Relaxed structures: P21/m MoTe2(001) on P6/mmm YCu5(10-10)

6 cells of MoTe2(001) on 7 of YCu5(10-10), with [010] along [2-423]; the film is strained by +3.4% and +2.1% in the plane and −3.6% along its normal. The learned potential PET-MAD placed the film on the substrate, for up to three pairs of terminations. DFT then relaxed up to 6 Å on each side of the interface, with the rest of the substrate held and the rest of the film rigid, and the same atoms of each slab alone.

The interface (105 Cu, 24 Mo, 48 Te and 21 Y atoms), relaxed in r2SCAN+rVV10:
198
Lattice="4.0101 9.9897 0 -12.0304 4.9949 0 0 0 38.4" pbc="T T F"
Cu -8.026 4.995 7.169
Cu -4.015 4.995 7.169
Cu -0.005 4.995 7.169
Cu -8.026 9.989 7.169
Cu -4.015 9.99 7.169
Cu -0.005 9.99 7.169
Cu 4.005 9.99 7.169
Cu -2.009 1.204 7.859
Cu -6.02 3.792 7.859
Cu -2.009 3.792 7.859
Cu -10.029 6.199 7.859
Cu -6.019 6.199 7.859
Cu -2.009 6.199 7.859
Cu 2.001 6.199 7.859
Cu -10.03 8.787 7.859
Cu -6.02 8.787 7.859
Cu -2.009 8.787 7.859
Cu 2.001 8.787 7.859
Cu -6.019 11.194 7.859
Cu -2.009 11.194 7.859
Cu -6.02 13.782 7.859
Cu -4.014 2.498 8.345
Cu -0.004 2.498 8.345
Cu -8.024 7.493 8.345
Cu -4.014 7.493 8.345
Cu -0.004 7.493 8.345
Cu -8.024 12.488 8.345
Cu -4.014 12.488 8.345
Y -0.007 0.002 9.889
Cu -6.017 2.499 9.92
Cu -2.007 2.499 9.92
Y -8.027 4.997 9.889
Y -4.017 4.997 9.889
Y -0.007 4.997 9.889
Cu -10.027 7.494 9.92
Cu -6.017 7.494 9.92
Cu -2.007 7.494 9.92
Cu 2.003 7.494 9.92
Y -8.027 9.992 9.889
Y -4.017 9.992 9.889
Y -0.007 9.992 9.889
Cu -6.017 12.489 9.92
Cu -4.01 2.498 11.358
Cu 0 2.498 11.358
Cu -8.02 7.493 11.358
Cu -4.01 7.493 11.358
Cu 0 7.493 11.358
Cu -8.02 12.488 11.358
Cu -4.01 12.488 11.358
Cu -2.005 1.249 12.051
Cu -6.015 3.746 12.051
Cu -2.005 3.746 12.051
Cu -10.025 6.244 12.051
Cu -6.015 6.244 12.051
Cu -2.005 6.244 12.051
Cu 2.005 6.244 12.051
Cu -10.025 8.741 12.051
Cu -6.015 8.741 12.051
Cu -2.005 8.741 12.051
Cu 2.005 8.741 12.051
Cu -6.015 11.238 12.051
Cu -2.005 11.238 12.051
Cu -6.015 13.736 12.051
Cu 0 0 12.772
Cu -8.02 4.995 12.772
Cu -4.01 4.995 12.772
Cu 0 4.995 12.772
Cu -8.02 9.99 12.772
Cu -4.01 9.99 12.772
Cu 0 9.99 12.772
Y -3.996 7.498 14.148
Y -4.02 2.491 14.182
Y 0.007 2.508 14.182
Cu -10.009 4.956 14.211
Cu -6.049 4.974 14.22
Cu -1.993 4.971 14.196
Y -8.011 7.492 14.185
Y 0.021 7.493 14.157
Cu -10.014 10.011 14.218
Cu -6.018 9.999 14.23
Cu -2.003 10.002 14.204
Cu 1.996 9.969 14.205
Y -8.002 12.474 14.188
Y -4.004 12.49 14.216
Cu -4.028 4.992 15.562
Cu 0.009 5.002 15.644
Cu -4.016 9.981 15.613
Cu -0.005 9.992 15.633
Cu -8.025 14.962 15.575
Cu -8.045 4.982 15.712
Cu -8.003 10.005 15.659
Cu -10.075 6.248 16.309
Cu -2.008 6.208 16.312
Cu -10.016 8.745 16.324
Cu -2.009 8.745 16.324
Cu -2.001 1.256 16.356
Cu -6.017 3.737 16.426
Cu -2.034 3.746 16.382
Cu -6.04 6.182 16.395
Cu 2.033 6.212 16.441
Cu -6.036 8.723 16.392
Cu 2.008 8.743 16.378
Cu -2.024 11.236 16.386
Cu -5.973 11.232 16.472
Cu -6.031 13.768 16.473
Cu -4.056 7.45 16.918
Cu -0.034 2.584 17.029
Cu -8.05 7.444 17.014
Cu 0.014 7.449 16.961
Cu -8.003 12.449 17.026
Cu -3.997 2.428 17.05
Cu -4 12.514 17.141
Y -3.933 4.976 18.342
Cu -1.966 7.477 18.333
Y -0.181 0.078 18.355
Cu -10.027 7.547 18.386
Y -4.07 9.852 18.419
Cu -5.933 2.49 18.544
Y 0.018 5.027 18.533
Cu -6.08 7.399 18.506
Cu 1.989 7.568 18.523
Y -7.801 9.891 18.505
Y 0.06 9.87 18.487
Cu -2.01 2.511 18.581
Cu -5.958 12.543 18.638
Y -8.09 5.041 18.665
Te -3.313 7.269 20.428
Te -8.023 12.864 20.409
Te -10.597 6.335 20.523
Te -2.097 10.586 20.538
Te -5.041 3.816 20.834
Te -9.743 9.719 20.793
Te -6.941 6.839 21.05
Te 0.365 7.633 20.956
Te 1.681 10.913 20.989
Te -5.794 10.05 21.074
Te -1.267 4.178 21.183
Te -4.523 13.327 21.232
Mo -8.023 14.854 22.347
Mo -4.592 6.018 22.424
Mo -3.422 9.086 22.421
Mo 1.111 3.036 22.535
Mo -1.716 6.705 22.518
Mo 2.669 6.823 22.497
Mo -3.321 2.884 22.613
Mo -9.04 5.811 22.567
Mo -7.907 9.013 22.611
Mo -0.475 9.856 22.559
Mo -6.645 12.111 22.617
Mo -2.263 12.198 22.603
Te 0.559 5.52 23.843
Te -6.703 4.721 23.867
Te -0.908 2.034 23.992
Te -5.503 8.044 23.963
Te 1.85 8.919 23.952
Te -4.304 11.244 24.072
Te -2.998 5.062 24.322
Te -6.385 14.213 24.353
Te -9.222 7.591 24.546
Te -1.81 8.46 24.488
Te -7.96 10.902 24.589
Te -0.583 11.673 24.605
Te -0.598 3.977 27.366
Te -6.613 6.474 27.366
Te 0.739 7.307 27.366
Te -5.277 9.804 27.366
Te 2.075 10.636 27.366
Te -3.94 13.134 27.366
Te -4.321 3.579 27.986
Te -10.336 6.076 27.986
Te -2.984 6.909 27.986
Te -8.999 9.406 27.986
Te -1.647 10.239 27.986
Te -7.663 12.736 27.986
Mo -0.646 2.058 29.274
Mo -6.662 4.555 29.274
Mo 0.69 5.388 29.274
Mo -5.325 7.885 29.274
Mo 2.027 8.717 29.274
Mo -3.988 11.215 29.274
Mo -2.167 4.639 29.453
Mo -8.182 7.137 29.453
Mo -0.83 7.969 29.453
Mo -6.845 10.466 29.453
Mo 0.507 11.299 29.453
Mo -5.508 13.797 29.453
Te -4.513 5.619 30.781
Te -10.528 8.116 30.781
Te -3.176 8.949 30.781
Te -9.191 11.446 30.781
Te -1.84 12.279 30.781
Te -7.855 14.776 30.781
Te -2.199 2.72 31.366
Te -8.214 5.217 31.366
Te -0.862 6.049 31.366
Te -6.877 8.547 31.366
Te 0.475 9.379 31.366
Te -5.541 11.877 31.366

The strained slab of P21/m MoTe2(001) alone (24 Mo and 48 Te atoms), relaxed in r2SCAN+rVV10:
72
Lattice="4.0101 9.9897 0 -12.0304 4.9949 0 0 0 24" pbc="T T F"
Te -4.971 3.868 6.614
Te -10.984 6.367 6.616
Te -3.63 7.198 6.621
Te -9.641 9.698 6.615
Te -2.29 10.525 6.613
Te -8.31 13.028 6.617
Te -1.263 4.264 7.203
Te -7.28 6.763 7.205
Te 0.073 7.593 7.206
Te -5.939 10.101 7.207
Te 1.408 10.927 7.201
Te -4.605 13.423 7.202
Mo 1.105 3.287 8.528
Mo -4.916 5.773 8.529
Mo 2.44 6.611 8.532
Mo -3.572 9.117 8.532
Mo 3.774 9.941 8.529
Mo -2.24 12.433 8.527
Mo -3.415 3.206 8.728
Mo -9.431 5.698 8.728
Mo -2.076 6.536 8.733
Mo -8.086 9.048 8.731
Mo -0.739 9.867 8.732
Mo -6.756 12.369 8.734
Te -1.048 2.227 10.005
Te -7.066 4.715 10.004
Te 0.289 5.557 10.012
Te -5.725 8.055 10.01
Te 1.625 8.881 10.012
Te -4.393 11.379 10.011
Te -3.374 5.122 10.643
Te -9.382 7.622 10.637
Te -2.03 8.451 10.644
Te -8.043 10.952 10.646
Te -0.695 11.78 10.642
Te -6.716 14.285 10.646
Te -0.767 4.038 13.362
Te -6.782 6.535 13.362
Te 0.57 7.368 13.362
Te -5.446 9.865 13.362
Te 1.906 10.698 13.362
Te -4.109 13.195 13.362
Te -4.49 3.64 13.982
Te -10.505 6.138 13.982
Te -3.153 6.97 13.982
Te -9.168 9.468 13.982
Te -1.816 10.3 13.982
Te -7.832 12.797 13.982
Mo -0.815 2.119 15.27
Mo -6.831 4.616 15.27
Mo 0.521 5.449 15.27
Mo -5.494 7.946 15.27
Mo 1.858 8.779 15.27
Mo -4.157 11.276 15.27
Mo -2.336 4.701 15.449
Mo -8.351 7.198 15.449
Mo -0.999 8.03 15.449
Mo -7.014 10.528 15.449
Mo 0.338 11.36 15.449
Mo -5.678 13.858 15.449
Te -4.682 5.68 16.777
Te -10.697 8.178 16.777
Te -3.345 9.01 16.777
Te -9.361 11.508 16.777
Te -2.009 12.34 16.777
Te -8.024 14.838 16.777
Te -2.368 2.781 17.362
Te -8.383 5.278 17.362
Te -1.031 6.111 17.362
Te -7.046 8.608 17.362
Te 0.306 9.441 17.362
Te -5.71 11.938 17.362

The interface (105 Cu, 24 Mo, 48 Te and 21 Y atoms), relaxed in r2SCAN+rVV10:
198
Lattice="4.0101 9.9897 0 -12.0304 4.9949 0 0 0 38.4" pbc="T T F"
Cu -8.026 4.995 7.171
Cu -4.015 4.995 7.171
Cu -0.005 4.995 7.171
Cu -8.026 9.989 7.171
Cu -4.015 9.99 7.171
Cu -0.005 9.99 7.171
Cu 4.005 9.99 7.171
Cu -2.009 1.204 7.861
Cu -6.02 3.792 7.861
Cu -2.009 3.792 7.861
Cu -10.029 6.199 7.861
Cu -6.019 6.199 7.861
Cu -2.009 6.199 7.861
Cu 2.001 6.199 7.861
Cu -10.03 8.787 7.861
Cu -6.02 8.787 7.861
Cu -2.009 8.787 7.861
Cu 2.001 8.787 7.861
Cu -6.019 11.194 7.861
Cu -2.009 11.194 7.861
Cu -6.02 13.782 7.861
Cu -4.014 2.498 8.347
Cu -0.004 2.498 8.347
Cu -8.024 7.493 8.347
Cu -4.014 7.493 8.347
Cu -0.004 7.493 8.347
Cu -8.024 12.488 8.347
Cu -4.014 12.488 8.347
Y -0.007 0.002 9.891
Cu -6.017 2.499 9.922
Cu -2.007 2.499 9.922
Y -8.027 4.997 9.891
Y -4.017 4.997 9.891
Y -0.007 4.997 9.891
Cu -10.027 7.494 9.922
Cu -6.017 7.494 9.922
Cu -2.007 7.494 9.922
Cu 2.003 7.494 9.922
Y -8.027 9.992 9.891
Y -4.017 9.992 9.891
Y -0.007 9.992 9.891
Cu -6.017 12.489 9.922
Cu -4.01 2.498 11.36
Cu 0 2.498 11.36
Cu -8.02 7.493 11.36
Cu -4.01 7.493 11.36
Cu 0 7.493 11.36
Cu -8.02 12.488 11.36
Cu -4.01 12.488 11.36
Cu -2.005 1.249 12.053
Cu -6.015 3.746 12.053
Cu -2.005 3.746 12.053
Cu -10.025 6.244 12.053
Cu -6.015 6.244 12.053
Cu -2.005 6.244 12.053
Cu 2.005 6.244 12.053
Cu -10.025 8.741 12.053
Cu -6.015 8.741 12.053
Cu -2.005 8.741 12.053
Cu 2.005 8.741 12.053
Cu -6.015 11.238 12.053
Cu -2.005 11.238 12.053
Cu -6.015 13.736 12.053
Cu 0 0 12.774
Cu -8.02 4.995 12.774
Cu -4.01 4.995 12.774
Cu 0 4.995 12.774
Cu -8.02 9.99 12.774
Cu -4.01 9.99 12.774
Cu 0 9.99 12.774
Y -4.022 2.485 14.18
Y 0.007 2.502 14.184
Cu -9.993 5.012 14.223
Cu -6.033 5.034 14.211
Cu -1.992 5.017 14.205
Y -8.031 7.488 14.22
Y -4.032 7.505 14.19
Y -0.023 7.49 14.161
Cu -10.027 9.979 14.207
Cu -6.012 9.98 14.232
Cu -2.017 9.965 14.22
Cu 1.994 10.008 14.199
Y -8.037 12.481 14.151
Y -4.025 12.485 14.185
Cu -12.012 4.995 15.569
Cu -4.003 5.015 15.57
Cu 0.009 4.991 15.638
Cu -8.013 9.998 15.614
Cu -0.008 9.98 15.642
Cu -7.995 5.003 15.714
Cu -4.027 9.972 15.664
Cu -5.965 3.741 16.305
Cu 2.011 6.235 16.334
Cu 2.006 8.774 16.321
Cu -2.013 11.231 16.323
Cu -1.975 1.248 16.38
Cu -2.005 3.738 16.35
Cu -10.023 6.249 16.426
Cu -2.006 6.237 16.382
Cu -10.001 8.738 16.388
Cu -2.031 8.767 16.442
Cu -5.996 11.251 16.395
Cu -5.992 13.794 16.402
Cu -5.996 6.208 16.474
Cu -6.056 8.742 16.475
Cu -7.976 12.528 16.924
Cu -3.972 2.41 17.019
Cu -4.026 7.529 17.031
Cu -0.014 7.53 16.971
Cu -3.979 12.529 17.011
Cu -0.008 2.562 17.053
Cu -8.026 7.453 17.146
Y -3.838 4.907 18.346
Cu 1.965 7.506 18.346
Y 3.912 10.008 18.353
Y -7.957 10.117 18.42
Cu -2 12.434 18.378
Y -0.052 5.102 18.499
Cu -1.99 7.41 18.527
Cu -10.106 7.49 18.544
Y -0.028 9.966 18.525
Y -4.224 10.089 18.513
Cu -5.952 12.568 18.508
Cu -1.993 2.497 18.57
Cu -6.063 7.426 18.643
Y -7.951 4.932 18.667
Te -3.987 7.07 20.423
Te -8.692 12.666 20.435
Te -5.417 3.607 20.529
Te -9.913 9.346 20.542
Te -10.966 6.12 20.843
Te -2.27 10.206 20.801
Te -1.672 4.025 20.991
Te -0.347 7.307 20.963
Te -5.074 13.097 21.049
Te -6.228 9.882 21.074
Te -7.489 6.607 21.243
Te 1.283 10.751 21.187
Mo -3.99 5.076 22.364
Mo -8.591 10.844 22.436
Mo -7.419 13.913 22.44
Mo -2.651 8.114 22.512
Mo 1.731 8.23 22.519
Mo -1.095 11.898 22.542
Mo -0.674 2.061 22.603
Mo -6.987 4.13 22.563
Mo 0.482 5.076 22.552
Mo -9.746 7.737 22.61
Mo -5.371 7.829 22.617
Mo -4.113 10.92 22.602
Te -9.315 5.222 23.875
Te -0.541 9.415 23.859
Te -3.077 2.902 23.996
Te -1.826 6.015 23.961
Te -6.501 11.881 23.97
Te -7.702 8.682 24.087
Te 3.003 9.88 24.327
Te -5.649 5.727 24.354
Te 1.801 6.479 24.487
Te -2.812 12.345 24.54
Te 0.581 3.271 24.597
Te -4.074 9.044 24.587
Te -3.059 4.692 27.323
Te -9.074 7.19 27.323
Te -1.722 8.022 27.323
Te -7.737 10.52 27.323
Te -0.385 11.352 27.323
Te -6.401 13.85 27.323
Te -0.689 1.759 27.949
Te -6.704 4.256 27.949
Te 0.648 5.089 27.949
Te -5.367 7.586 27.949
Te 1.985 8.418 27.949
Te -4.03 10.916 27.949
Mo -4.359 3.276 29.228
Mo -10.374 5.773 29.228
Mo -3.022 6.606 29.228
Mo -9.037 9.103 29.228
Mo -1.685 9.935 29.228
Mo -7.7 12.433 29.228
Mo -1.5 4.02 29.414
Mo -7.515 6.518 29.414
Mo -0.163 7.35 29.414
Mo -6.179 9.847 29.414
Mo 1.173 10.68 29.414
Mo -4.842 13.177 29.414
Te 0.846 3.041 30.739
Te -5.169 5.538 30.739
Te 2.183 6.371 30.739
Te -3.832 8.868 30.739
Te 3.519 9.701 30.739
Te -2.496 12.198 30.739
Te -2.808 2.614 31.325
Te -8.823 5.112 31.325
Te -1.471 5.944 31.325
Te -7.487 8.441 31.325
Te -0.135 9.274 31.325
Te -6.15 11.771 31.325

The strained slab of P21/m MoTe2(001) alone (24 Mo and 48 Te atoms), relaxed in r2SCAN+rVV10:
72
Lattice="4.0101 9.9897 0 -12.0304 4.9949 0 0 0 24" pbc="T T F"
Te -5.415 3.722 6.607
Te -11.439 6.219 6.603
Te -4.077 7.052 6.607
Te -10.093 9.546 6.605
Te -2.748 10.388 6.604
Te -8.761 12.878 6.611
Te -1.782 4.161 7.187
Te -7.8 6.66 7.186
Te -0.45 7.492 7.186
Te -6.462 9.988 7.19
Te 0.887 10.818 7.192
Te -5.123 13.328 7.193
Mo -4.143 5.141 8.524
Mo -10.164 7.635 8.521
Mo -2.804 8.485 8.522
Mo -8.824 10.966 8.525
Mo -1.472 11.803 8.527
Mo -7.483 14.31 8.527
Mo -0.971 1.884 8.709
Mo -6.979 4.387 8.71
Mo 0.369 5.221 8.705
Mo -5.648 7.711 8.705
Mo 1.702 8.542 8.711
Mo -4.307 11.057 8.709
Te -3.329 2.869 10.002
Te -9.341 5.364 10.001
Te -1.987 6.207 9.993
Te -8.007 8.693 9.992
Te -0.65 9.535 10.001
Te -6.668 12.035 10.001
Te 0.299 3.312 10.621
Te -5.704 5.81 10.628
Te 1.642 6.638 10.628
Te -4.376 9.143 10.621
Te 2.971 9.972 10.625
Te -3.043 12.474 10.628
Te -3.079 4.711 13.351
Te -9.094 7.209 13.351
Te -1.742 8.041 13.351
Te -7.757 10.539 13.351
Te -0.405 11.371 13.351
Te -6.421 13.868 13.351
Te -0.709 1.778 13.977
Te -6.724 4.275 13.977
Te 0.628 5.108 13.977
Te -5.387 7.605 13.977
Te 1.965 8.438 13.977
Te -4.05 10.935 13.977
Mo -4.379 3.295 15.257
Mo -10.394 5.792 15.257
Mo -3.042 6.625 15.257
Mo -9.057 9.122 15.257
Mo -1.705 9.954 15.257
Mo -7.72 12.452 15.257
Mo -1.52 4.039 15.442
Mo -7.535 6.537 15.442
Mo -0.183 7.369 15.442
Mo -6.199 9.866 15.442
Mo 1.153 10.699 15.442
Mo -4.862 13.196 15.442
Te 0.826 3.06 16.767
Te -5.189 5.557 16.767
Te 2.163 6.39 16.767
Te -3.852 8.887 16.767
Te 3.499 9.72 16.767
Te -2.516 12.217 16.767
Te -2.828 2.633 17.354
Te -8.843 5.131 17.354
Te -1.491 5.963 17.354
Te -7.507 8.46 17.354
Te -0.155 9.293 17.354
Te -6.17 11.79 17.354

The interface (105 Cu, 24 Mo, 48 Te and 21 Y atoms), relaxed in r2SCAN+rVV10:
198
Lattice="4.0101 9.9897 0 -12.0304 4.9949 0 0 0 38.4" pbc="T T F"
Y -4.012 2.497 7.374
Y -0.002 2.497 7.374
Cu -10.03 4.994 7.359
Cu -6.02 4.994 7.359
Cu -2.009 4.994 7.359
Cu 2.001 4.994 7.359
Y -8.022 7.491 7.374
Y -4.012 7.491 7.374
Y -0.002 7.491 7.374
Cu -6.02 9.989 7.359
Cu -2.009 9.989 7.359
Cu 2.001 9.989 7.359
Y -8.022 12.486 7.374
Y -4.012 12.486 7.374
Cu -8.024 4.995 8.747
Cu -4.014 4.995 8.747
Cu -0.004 4.995 8.747
Cu -8.024 9.99 8.747
Cu -4.014 9.99 8.747
Cu -0.004 9.99 8.747
Cu 4.006 9.99 8.747
Cu -2.008 1.255 9.447
Cu -6.017 3.736 9.447
Cu -2.007 3.736 9.447
Cu -10.028 6.25 9.447
Cu -6.018 6.25 9.447
Cu -2.008 6.25 9.447
Cu 2.002 6.25 9.447
Cu -10.027 8.731 9.447
Cu -6.017 8.731 9.447
Cu -2.007 8.731 9.447
Cu 2.003 8.731 9.447
Cu -6.018 11.245 9.447
Cu -2.008 11.245 9.447
Cu -6.017 13.726 9.447
Cu -4.012 2.498 10.173
Cu -0.002 2.498 10.173
Cu -8.022 7.493 10.173
Cu -4.012 7.493 10.173
Cu -0.002 7.493 10.173
Cu -8.022 12.488 10.173
Cu -4.012 12.488 10.173
Y 0.001 0.003 11.601
Cu -2.006 2.496 11.601
Y -8.02 4.998 11.601
Y -4.01 4.998 11.601
Y 0.001 4.998 11.601
Cu -10.027 7.491 11.601
Cu -6.016 7.491 11.601
Cu -2.006 7.491 11.601
Cu 2.004 7.491 11.601
Y -8.02 9.992 11.601
Y -4.01 9.992 11.601
Y 0.001 9.992 11.601
Cu -6.016 12.486 11.601
Cu -2.006 12.486 11.601
Cu -4.01 2.497 13.017
Cu 0 2.497 13.017
Cu -8.02 7.492 13.017
Cu -4.01 7.492 13.017
Cu 0 7.492 13.017
Cu -8.02 12.487 13.017
Cu -4.01 12.487 13.017
Cu -2.005 1.249 13.738
Cu -6.015 3.746 13.738
Cu -2.005 3.746 13.738
Cu -10.025 6.244 13.738
Cu -6.015 6.244 13.738
Cu -2.005 6.244 13.738
Cu 2.005 6.244 13.738
Cu -10.025 8.741 13.738
Cu -6.015 8.741 13.738
Cu -2.005 8.741 13.738
Cu 2.005 8.741 13.738
Cu -6.015 11.238 13.738
Cu -2.005 11.238 13.738
Cu -6.015 13.736 13.738
Cu 0.007 0.019 14.439
Cu -8.008 5.006 14.447
Cu -4.008 4.99 14.447
Cu -0.015 4.998 14.446
Cu -8.024 9.964 14.447
Cu 0.001 9.982 14.449
Cu -4.025 9.997 14.451
Y -4.045 7.483 15.846
Y -8.032 12.488 15.802
Y -4.019 2.512 15.916
Y -0.026 2.511 15.883
Cu -2.025 4.941 15.931
Cu -10.008 4.971 15.862
Cu -6.003 4.955 15.914
Cu 1.976 5.004 15.886
Y -8.028 7.488 15.939
Y -0.031 7.47 15.93
Cu -6.038 9.993 15.913
Cu -2.023 10.017 15.855
Cu 2.004 9.978 15.861
Y -4.029 12.501 15.912
Cu -4.067 9.971 17.399
Cu -0.024 10.031 17.416
Cu -8.06 10.06 17.382
Cu -8.036 14.941 17.398
Cu -0.023 4.944 17.46
Cu -7.986 4.961 17.493
Cu -4.011 4.963 17.498
Cu -1.997 1.259 17.895
Cu -10.002 6.256 17.885
Cu -6.019 6.327 17.929
Cu -10.002 8.661 17.891
Cu -1.991 8.709 17.873
Cu 1.897 8.712 17.929
Cu -2.045 11.25 17.94
Cu -6.002 13.692 17.931
Cu -5.993 3.641 17.974
Cu -2.003 6.288 17.967
Cu 1.947 6.308 17.955
Cu -6.021 11.291 18.008
Cu -2.016 3.663 18.064
Cu -6.148 8.764 18.078
Cu -8.042 12.554 18.516
Cu -4.046 7.666 18.622
Cu -3.944 2.31 18.845
Cu -0.02 2.395 18.785
Cu -0.053 7.503 18.844
Cu -4.043 12.5 18.8
Cu -8.033 7.399 18.938
Te -11.423 5.062 20.241
Te -4.144 5.783 20.29
Te -2.769 9.276 20.339
Te -10.236 8.469 20.418
Te -5.833 2.685 20.597
Te -9.067 11.736 20.668
Te 0.902 9.692 20.846
Te -1.897 2.959 20.883
Te -7.817 5.586 20.901
Te -6.528 8.824 20.913
Te -0.575 6.284 21.085
Te -5.318 12.111 21.096
Mo 0.499 1.971 22.249
Mo -4.135 7.783 22.18
Mo -5.483 4.754 22.329
Mo 3.295 8.916 22.274
Mo -4.037 1.929 22.443
Mo -9.895 4.62 22.405
Mo -2.726 5.032 22.418
Mo 1.69 5.147 22.427
Mo -1.163 8.751 22.393
Mo -2.999 10.973 22.366
Mo -8.665 7.766 22.493
Mo -7.448 10.835 22.523
Te -1.649 0.973 23.748
Te -7.576 3.45 23.684
Te 1.169 7.644 23.693
Te -0.397 4.161 23.849
Te -6.28 6.836 23.815
Te -5.018 9.966 23.818
Te -2.491 7.13 24.177
Te -7.173 12.995 24.231
Te -4.041 3.828 24.402
Te -9.983 6.368 24.397
Te -1.308 10.511 24.392
Te -8.716 9.612 24.5
Te -1.228 2.676 27.158
Te -7.243 5.174 27.158
Te 0.109 6.006 27.158
Te -5.906 8.504 27.158
Te 1.446 9.336 27.158
Te -4.569 11.834 27.158
Te -4.95 2.279 27.778
Te -10.965 4.776 27.778
Te -3.614 5.609 27.778
Te -9.629 8.106 27.778
Te -2.277 8.938 27.778
Te -8.292 11.436 27.778
Mo -1.276 0.757 29.066
Mo -7.291 3.255 29.066
Mo 0.061 4.087 29.066
Mo -5.954 6.585 29.066
Mo 1.398 7.417 29.066
Mo -4.618 9.915 29.066
Mo -2.796 3.339 29.245
Mo -8.811 5.837 29.245
Mo -1.459 6.669 29.245
Mo -7.475 9.166 29.245
Mo -0.123 9.999 29.245
Mo -6.138 12.496 29.245
Te -5.143 4.319 30.573
Te -11.158 6.816 30.573
Te -3.806 7.649 30.573
Te -9.821 10.146 30.573
Te -2.469 10.979 30.573
Te -8.484 13.476 30.573
Te -2.828 1.419 31.158
Te -8.843 3.917 31.158
Te -1.492 4.749 31.158
Te -7.507 7.247 31.158
Te -0.155 8.079 31.158
Te -6.17 10.577 31.158
